Relaxed point defects in AgAlSTe (I212121)

Each is one defect in a periodic cell, named by the atoms that it adds and removes. Nearby atoms may have rearranged, and its site needn't be the most stable one. Unless it was free, the lattice is the bulk crystal's, which may come from another functional.

One S vacancy (Ag12Al12S11Te12, charge +2), loosely relaxed in r2SCAN+rVV10:
47
Lattice="9.3954 2.922 5.5092 9.3954 -2.922 -5.5092 0 11.6878 0" pbc="T T T"
Ag 9.062 6.605 -4.019
Ag 9.4 1.328 -3.641
S 7.264 0.093 -2.897
S 4.833 2.924 -2.761
S 11.246 2.922 -2.76
S 13.806 5.794 -2.832
S 4.886 8.768 -2.761
S 13.804 0.048 -2.688
S 7.262 5.753 -2.621
Ag 9.397 4.506 -1.872
Ag 3.181 10.522 -1.782
Ag 15.79 4.548 -1.71
Ag 3.111 4.641 -1.726
Al 6.149 1.519 -1.556
Ag 9.06 -0.769 -1.492
Al 12.498 1.531 -1.516
Al 6.149 7.381 -1.494
Al 12.906 6.754 -1.072
Te 7.948 8.708 -0.182
Te 7.894 2.836 -0.13
Te 14.16 2.886 -0.099
Te 1.496 2.979 -0.076
Te 14.17 8.732 -0.134
Te 1.701 8.785 -0.048
Te 11.098 11.674 0.038
Te 10.892 5.792 0.058
Te 4.761 5.873 0.089
Te 17.296 5.924 0.118
Te 4.771 11.713 0.121
Te 17.353 11.745 0.174
Al 3.509 2.011 1.059
Al 9.38 1.382 1.455
Al 15.551 1.386 1.483
Al 3.102 7.237 1.505
Al 15.551 7.246 1.545
Al 9.354 7.329 1.533
Ag 12.512 4.136 1.704
Ag 6.399 4.221 1.703
Ag 6.466 10.002 1.738
Ag 12.583 9.937 1.761
S 10.528 2.876 2.739
S 8.136 5.846 2.752
S 10.527 8.82 2.754
S 8.126 11.692 2.754
Ag 6.462 13.389 3.768
Al 9.356 4.361 3.967
Al 9.381 10.308 4.047

One S vacancy (Ag12Al12S11Te12), relaxed in r2SCAN+rVV10:
47
Lattice="9.3954 2.922 5.5092 9.3954 -2.922 -5.5092 0 11.6878 0" pbc="T T T"
Ag 9.26 1.314 -3.768
Ag 10.513 7.922 -3.779
S 7.37 5.848 -2.903
S 4.829 2.926 -2.751
S 11.223 2.928 -2.757
S 13.668 5.901 -2.812
S 4.961 8.766 -2.757
S 13.666 -0.057 -2.706
S 7.362 -0.001 -2.609
Ag 15.621 4.561 -1.796
Ag 9.241 4.527 -1.713
Al 12.313 7.367 -1.695
Ag 10.552 9.56 -1.713
Ag 3.121 10.345 -1.721
Ag 3.1 4.59 -1.632
Al 6.276 7.316 -1.589
Ag 15.75 10.422 -1.555
Al 6.078 1.479 -1.506
Al 12.487 1.49 -1.545
Te 8.054 8.749 -0.257
Te 14.012 8.7 -0.155
Te 14.186 2.82 -0.096
Te 10.921 0.057 -0.035
Te 1.564 2.883 0.028
Te 7.752 2.863 -0.044
Te 10.966 5.867 -0.015
Te 1.546 8.713 0.004
Te 4.788 5.943 0.085
Te 17.165 5.895 0.055
Te 4.611 11.742 0.152
Te 17.439 11.697 0.254
Al 9.275 1.425 1.487
Al 3.091 7.278 1.532
Al 9.365 7.289 1.497
Al 15.484 7.283 1.507
Al 15.671 1.451 1.585
Ag 12.518 4.162 1.646
Ag 6.374 10.046 1.551
Al 2.915 1.38 1.703
Ag 12.516 10.149 1.675
Ag 6.236 4.238 1.801
S 10.527 2.898 2.721
S 8.126 5.85 2.764
S 10.54 8.795 2.778
S 8.057 11.687 2.758
Al 9.358 4.396 4.019
Al 9.282 10.258 4.023

One S vacancy (Ag12Al12S11Te12, charge -2), relaxed in r2SCAN+rVV10:
47
Lattice="9.3954 2.922 5.5092 9.3954 -2.922 -5.5092 0 11.6878 0" pbc="T T T"
Ag 9.408 1.28 -3.891
Ag 9.847 7.075 -3.287
S 13.892 0.196 -2.759
S 11.227 2.907 -2.759
S 7.359 5.853 -2.842
S 13.54 5.866 -2.818
S 4.968 8.818 -2.772
S 7.475 0.029 -2.679
S 4.965 2.952 -2.741
Ag 10.828 9.408 -2.205
Ag 9.481 4.672 -1.661
Ag 15.512 4.709 -1.737
Al 11.908 7.103 -1.686
Al 6.242 7.366 -1.574
Ag 3.208 10.412 -1.631
Al 6.224 1.502 -1.527
Al 12.52 1.483 -1.51
Ag 15.646 10.399 -1.421
Te 1.698 3.016 -0.242
Te 13.901 8.557 -0.222
Te 7.995 8.724 -0.211
Te 10.877 -0.017 -0.119
Te 7.896 2.909 -0.103
Te 1.514 8.732 -0.088
Te 14.132 2.881 0.001
Te 4.693 5.945 -0.038
Te 17.218 5.946 0.039
Te 4.705 0.19 0.151
Te 17.431 11.713 0.286
Te 11.064 5.707 0.421
Al 15.498 7.329 1.447
Al 9.322 1.395 1.472
Al 9.284 7.23 1.528
Al 3.024 7.269 1.463
Al 15.699 1.491 1.575
Ag 6.38 4.431 1.626
Ag 6.267 9.951 1.577
Ag 12.587 10.165 1.59
Al 3.024 1.659 1.687
Ag 12.618 3.974 2.036
S 10.42 8.889 2.621
S 7.971 11.737 2.719
S 10.449 2.816 2.852
S 8.04 5.897 2.897
Ag 12.494 7.698 3.528
Al 9.252 10.317 3.927
Al 9.357 4.426 4.07

One S vacancy (Ag12Al12S11Te12, charge -1, atomic moments summing to 0.5 μB), relaxed in r2SCAN+rVV10:
47
Lattice="9.3954 2.922 5.5092 9.3954 -2.922 -5.5092 0 11.6878 0" pbc="T T T"
Al 12.174 -1.415 -3.869
Ag 9.326 1.261 -3.814
Ag 10.575 7.867 -3.717
S 7.403 5.84 -2.88
S 4.885 2.92 -2.756
S 11.219 2.922 -2.754
S 13.65 5.854 -2.776
S 4.994 8.766 -2.755
S 13.656 -0.009 -2.738
S 7.404 0.003 -2.631
Ag 15.613 4.59 -1.764
Ag 3.162 4.724 -1.824
Ag 10.58 9.642 -1.79
Ag 9.321 4.584 -1.686
Ag 3.178 10.381 -1.734
Al 6.301 7.32 -1.582
Al 12.169 7.257 -1.641
Al 6.113 1.465 -1.503
Al 12.489 1.493 -1.522
Ag 15.686 10.445 -1.516
Te 8.053 8.752 -0.254
Te 1.6 3.009 -0.19
Te 13.983 8.636 -0.162
Te 14.182 2.823 -0.051
Te 7.797 2.859 -0.068
Te 10.958 0.041 0.027
Te 4.781 5.937 0.05
Te 1.571 8.721 -0.041
Te 17.196 5.904 0.069
Te 4.588 0.123 0.162
Te 10.993 5.758 0.193
Te 17.453 11.695 0.254
Al 9.255 1.396 1.501
Al 3.091 7.272 1.519
Al 9.318 7.26 1.503
Al 15.51 7.296 1.502
Ag 6.304 10.016 1.521
Al 15.702 1.441 1.581
Ag 12.576 10.087 1.717
Ag 12.563 4.041 1.819
Ag 6.228 4.194 1.766
S 10.462 8.836 2.725
S 10.46 2.852 2.777
S 8.035 5.845 2.761
S 7.985 11.688 2.757
Al 9.322 4.426 4.009
Al 9.258 10.288 4.006

One S vacancy (Ag12Al12S11Te12, charge +1, atomic moments summing to 0.6 μB), relaxed in r2SCAN+rVV10:
47
Lattice="9.3954 2.922 5.5092 9.3954 -2.922 -5.5092 0 11.6878 0" pbc="T T T"
Ag 9.021 6.651 -3.981
Ag 9.501 1.246 -3.798
S 7.248 0.158 -2.904
S 13.742 -0.043 -2.755
S 4.78 2.923 -2.76
S 11.245 2.924 -2.758
S 13.742 5.887 -2.769
S 4.908 8.767 -2.761
S 7.245 5.687 -2.618
Al 12.592 7.669 -1.874
Ag 9.495 4.59 -1.709
Ag 3.16 10.474 -1.683
Ag 15.806 10.522 -1.705
Al 12.519 1.469 -1.579
Al 6.119 1.57 -1.517
Ag 3.051 4.453 -1.488
Al 6.138 7.33 -1.502
Ag 9.018 10.874 -1.533
Te 14.148 2.888 -0.166
Te 11.107 6.192 -0.191
Te 7.953 8.665 -0.176
Te 7.904 2.889 -0.1
Te 14.249 8.769 -0.129
Te 11.048 0.005 0.005
Te 1.653 8.764 -0.016
Te 17.306 5.873 0.094
Te 4.85 11.683 0.115
Te 17.354 0.093 0.169
Te 1.709 2.575 0.174
Te 4.751 5.873 0.153
Al 9.394 1.424 1.475
Al 15.538 1.435 1.489
Ag 12.451 4.319 1.47
Al 15.517 7.194 1.503
Al 9.458 7.308 1.496
Al 3.122 7.296 1.565
Ag 6.419 9.946 1.702
Ag 12.564 9.987 1.665
Ag 6.37 4.193 1.788
Al 3.194 1.099 1.858
S 10.628 2.943 2.671
S 8.248 5.847 2.752
S 10.629 8.752 2.821
S 8.161 11.691 2.754
Ag 6.363 7.507 3.715
Al 9.456 4.381 4.002
Al 9.396 10.265 4.027
